Relaxed structures from a DFT study of a single Cu adatom at a close-packed step of Mo(110)

They can include metastable forms and reference structures, such as a clean host or a free molecule. Learned potentials proposed many of the starting structures, and made any amorphous part.

A clean slab (Mo80), relaxed in r2SCAN+rVV10 with the first 40 atoms held:
80
Lattice="10.8887 0 0 0 11.7612 0 0 0 24.7" pbc="T T F"
Mo 0.907 3.36 2
Mo 3.63 3.36 2
Mo 6.352 3.36 2
Mo 9.074 3.36 2
Mo 1.815 0.84 2.485
Mo 4.537 0.84 2.485
Mo 7.259 0.84 2.485
Mo 9.981 0.84 2.485
Mo 0 10.081 2.97
Mo 2.722 10.081 2.97
Mo 5.444 10.081 2.97
Mo 8.166 10.081 2.97
Mo 0.907 7.561 3.455
Mo 3.63 7.561 3.455
Mo 6.352 7.561 3.455
Mo 9.074 7.561 3.455
Mo 1.815 5.04 3.94
Mo 4.537 5.04 3.94
Mo 7.259 5.04 3.94
Mo 9.981 5.04 3.94
Mo 0 2.52 4.425
Mo 2.722 2.52 4.425
Mo 5.444 2.52 4.425
Mo 8.166 2.52 4.425
Mo 0.907 0 4.91
Mo 3.63 0 4.91
Mo 6.352 0 4.91
Mo 9.074 0 4.91
Mo 1.815 9.241 5.395
Mo 4.537 9.241 5.395
Mo 7.259 9.241 5.395
Mo 9.981 9.241 5.395
Mo 0 6.721 5.88
Mo 2.722 6.721 5.88
Mo 5.444 6.721 5.88
Mo 8.166 6.721 5.88
Mo 0.907 4.2 6.365
Mo 3.63 4.2 6.365
Mo 6.352 4.2 6.365
Mo 9.074 4.2 6.365
Mo 1.796 1.663 6.877
Mo 4.518 1.663 6.877
Mo 7.24 1.663 6.877
Mo 9.963 1.663 6.877
Mo 2.697 10.905 7.36
Mo 5.42 10.905 7.36
Mo 8.142 10.905 7.36
Mo 10.864 10.905 7.36
Mo 0.889 8.395 7.826
Mo 3.611 8.395 7.826
Mo 6.333 8.395 7.826
Mo 9.055 8.395 7.826
Mo 1.802 5.878 8.318
Mo 4.524 5.878 8.318
Mo 7.246 5.878 8.318
Mo 9.968 5.878 8.318
Mo 2.685 3.351 8.804
Mo 5.407 3.351 8.804
Mo 8.13 3.351 8.804
Mo 10.852 3.351 8.804
Mo 0.911 0.81 9.321
Mo 3.634 0.81 9.321
Mo 6.356 0.81 9.321
Mo 9.078 0.81 9.321
Mo 1.846 10.075 9.689
Mo 4.568 10.075 9.689
Mo 7.29 10.075 9.689
Mo 10.012 10.075 9.689
Mo -0.001 7.559 10.168
Mo 2.721 7.559 10.168
Mo 5.443 7.559 10.168
Mo 8.166 7.559 10.168
Mo 0.932 5.07 10.628
Mo 3.654 5.07 10.628
Mo 6.377 5.07 10.628
Mo 9.099 5.07 10.628
Mo 1.835 2.597 11.024
Mo 4.557 2.597 11.024
Mo 7.279 2.597 11.024
Mo 10.001 2.597 11.024

A clean slab (Mo80), relaxed in PBEsol with the first 40 atoms held:
80
Lattice="10.8412 0 0 0 11.7099 0 0 0 24.5923" pbc="T T F"
Mo 0.903 3.346 1.991
Mo 3.614 3.346 1.991
Mo 6.324 3.346 1.991
Mo 9.034 3.346 1.991
Mo 1.807 0.836 2.474
Mo 4.517 0.836 2.474
Mo 7.228 0.836 2.474
Mo 9.938 0.836 2.474
Mo 0 10.037 2.957
Mo 2.71 10.037 2.957
Mo 5.421 10.037 2.957
Mo 8.131 10.037 2.957
Mo 0.903 7.528 3.44
Mo 3.614 7.528 3.44
Mo 6.324 7.528 3.44
Mo 9.034 7.528 3.44
Mo 1.807 5.018 3.923
Mo 4.517 5.018 3.923
Mo 7.228 5.018 3.923
Mo 9.938 5.018 3.923
Mo 0 2.509 4.406
Mo 2.71 2.509 4.406
Mo 5.421 2.509 4.406
Mo 8.131 2.509 4.406
Mo 0.903 0 4.889
Mo 3.614 0 4.889
Mo 6.324 0 4.889
Mo 9.034 0 4.889
Mo 1.807 9.201 5.372
Mo 4.517 9.201 5.372
Mo 7.228 9.201 5.372
Mo 9.938 9.201 5.372
Mo 0 6.691 5.855
Mo 2.71 6.691 5.855
Mo 5.421 6.691 5.855
Mo 8.131 6.691 5.855
Mo 0.903 4.182 6.337
Mo 3.614 4.182 6.337
Mo 6.324 4.182 6.337
Mo 9.034 4.182 6.337
Mo 1.787 1.657 6.844
Mo 4.497 1.657 6.844
Mo 7.208 1.657 6.844
Mo 9.918 1.657 6.844
Mo 2.688 10.862 7.324
Mo 5.398 10.862 7.324
Mo 8.108 10.862 7.324
Mo 10.819 10.862 7.324
Mo 0.887 8.361 7.789
Mo 3.597 8.361 7.789
Mo 6.307 8.361 7.789
Mo 9.018 8.361 7.789
Mo 1.796 5.854 8.276
Mo 4.506 5.854 8.276
Mo 7.217 5.854 8.276
Mo 9.927 5.854 8.276
Mo 2.674 3.334 8.76
Mo 5.385 3.334 8.76
Mo 8.095 3.334 8.76
Mo 10.805 3.334 8.76
Mo 0.906 0.803 9.277
Mo 3.616 0.803 9.277
Mo 6.327 0.803 9.277
Mo 9.037 0.803 9.277
Mo 1.835 10.026 9.642
Mo 4.546 10.026 9.642
Mo 7.256 10.026 9.642
Mo 9.966 10.026 9.642
Mo 0 7.526 10.117
Mo 2.711 7.526 10.117
Mo 5.421 7.526 10.117
Mo 8.131 7.526 10.117
Mo 0.932 5.049 10.576
Mo 3.642 5.049 10.576
Mo 6.353 5.049 10.576
Mo 9.063 5.049 10.576
Mo 1.826 2.59 10.969
Mo 4.536 2.59 10.969
Mo 7.247 2.59 10.969
Mo 9.957 2.59 10.969

A clean slab (Mo80), relaxed in RPBE with the first 40 atoms held:
80
Lattice="10.9981 0 0 0 11.8794 0 0 0 24.9482" pbc="T T F"
Mo 0.916 3.394 2.02
Mo 3.666 3.394 2.02
Mo 6.416 3.394 2.02
Mo 9.165 3.394 2.02
Mo 1.833 0.849 2.51
Mo 4.583 0.849 2.51
Mo 7.332 0.849 2.51
Mo 10.082 0.849 2.51
Mo 0 10.182 3
Mo 2.75 10.182 3
Mo 5.499 10.182 3
Mo 8.249 10.182 3
Mo 0.916 7.637 3.49
Mo 3.666 7.637 3.49
Mo 6.416 7.637 3.49
Mo 9.165 7.637 3.49
Mo 1.833 5.091 3.98
Mo 4.583 5.091 3.98
Mo 7.332 5.091 3.98
Mo 10.082 5.091 3.98
Mo 0 2.546 4.47
Mo 2.75 2.546 4.47
Mo 5.499 2.546 4.47
Mo 8.249 2.546 4.47
Mo 0.916 0 4.959
Mo 3.666 0 4.959
Mo 6.416 0 4.959
Mo 9.165 0 4.959
Mo 1.833 9.334 5.449
Mo 4.583 9.334 5.449
Mo 7.332 9.334 5.449
Mo 10.082 9.334 5.449
Mo 0 6.788 5.939
Mo 2.75 6.788 5.939
Mo 5.499 6.788 5.939
Mo 8.249 6.788 5.939
Mo 0.916 4.243 6.429
Mo 3.666 4.243 6.429
Mo 6.416 4.243 6.429
Mo 9.165 4.243 6.429
Mo 1.811 1.68 6.946
Mo 4.561 1.68 6.946
Mo 7.31 1.68 6.946
Mo 10.06 1.68 6.946
Mo 2.721 11.016 7.432
Mo 5.471 11.016 7.432
Mo 8.22 11.016 7.432
Mo 10.97 11.016 7.432
Mo 0.897 8.48 7.905
Mo 3.647 8.48 7.905
Mo 6.396 8.48 7.905
Mo 9.146 8.48 7.905
Mo 1.822 5.937 8.402
Mo 4.571 5.937 8.402
Mo 7.321 5.937 8.402
Mo 10.07 5.937 8.402
Mo 2.712 3.383 8.894
Mo 5.462 3.383 8.894
Mo 8.211 3.383 8.894
Mo 10.961 3.383 8.894
Mo 0.923 0.819 9.412
Mo 3.673 0.819 9.412
Mo 6.422 0.819 9.412
Mo 9.172 0.819 9.412
Mo 1.861 10.177 9.776
Mo 4.611 10.177 9.776
Mo 7.361 10.177 9.776
Mo 10.11 10.177 9.776
Mo 0.001 7.636 10.262
Mo 2.751 7.636 10.262
Mo 5.5 7.636 10.262
Mo 8.25 7.636 10.262
Mo 0.948 5.122 10.729
Mo 3.698 5.122 10.729
Mo 6.447 5.122 10.729
Mo 9.197 5.122 10.729
Mo 1.857 2.626 11.13
Mo 4.607 2.626 11.13
Mo 7.356 2.626 11.13
Mo 10.106 2.626 11.13
